Relaxed structures from a DFT study of the aqueous cleavage of the Ga-N bond of GaCl2(H2O)-NH2 (a cluster model of GaN) by HCl; 3 further explicit waters, its parts already together

They can include metastable forms and fragments. Learned potentials proposed many of the starting structures.

The reactants' complex (3 Cl, 1 Ga, 11 H, 1 N and 4 O atoms, singlet), relaxed in B3LYP-D4 in a continuum of water:
20
pbc="F F F"
O 1.224 -0.803 -0.879
Ga -0.158 -0.407 -2.128
Cl 0.636 0.978 -3.624
Cl -0.898 -2.301 -2.936
N -1.581 0.477 -1.083
Cl -0.375 2.614 1.016
O 2.285 1.346 0.057
O 0.28 -2.089 1.112
O -0.925 -0.11 2.495
H 1.69 0.027 -0.5
H 0.893 -1.35 -0.072
H -2.294 0.896 -1.69
H -2.058 -0.194 -0.47
H -1.197 1.23 -0.472
H 1.493 1.817 0.423
H 2.867 1.194 0.819
H 0.946 -2.49 1.691
H -0.168 -1.388 1.659
H -1.889 -0.207 2.526
H -0.771 0.761 2.057

The products' complex (3 Cl, 1 Ga, 11 H, 1 N and 4 O atoms, singlet), relaxed in B3LYP-D4 in a continuum of water:
20
pbc="F F F"
O 1.327 1.182 -0.004
Ga 2.086 0.511 1.558
Cl 1.889 1.982 3.209
Cl 4.229 0.028 1.235
N 0.772 -0.804 -1.868
Cl 0.935 -1.325 2.017
O -1.531 -2.126 -0.987
O -1.248 1.952 0.389
O -2.715 -0.324 0.675
H 1.837 1.916 -0.38
H -3.616 -0.109 0.392
H 1.004 -0.029 -1.196
H -0.083 -1.321 -1.539
H 0.601 -0.414 -2.801
H -1.307 -2.898 -0.446
H -1.984 -1.498 -0.366
H 1.564 -1.453 -1.924
H -0.297 1.701 0.258
H -2.207 0.524 0.59
H -1.254 2.503 1.187

An intermediate (3 Cl, 1 Ga, 11 H, 1 N and 4 O atoms, singlet), relaxed in B3LYP-D4 in a continuum of water:
20
pbc="F F F"
O -1.549 -1.369 -2.272
Ga 1.803 1.893 -0.205
Cl 3.118 0.292 -0.995
Cl 2.906 3.796 -0.06
N 1.268 1.363 1.625
Cl -0.028 2.086 -1.409
O -2.74 -0.249 -0.064
O -0.546 -0.825 1.43
O 0.654 -2.008 -0.757
H -0.719 -1.646 -1.809
H -1.96 -2.194 -2.572
H 0.807 2.14 2.112
H 2.081 1.093 2.19
H 1.414 -1.436 -0.957
H -1.396 -0.588 0.973
H -2.391 -0.622 -0.913
H -2.822 0.704 -0.224
H -0.795 -1.344 2.209
H 0.603 0.559 1.612
H 0.291 -1.646 0.086
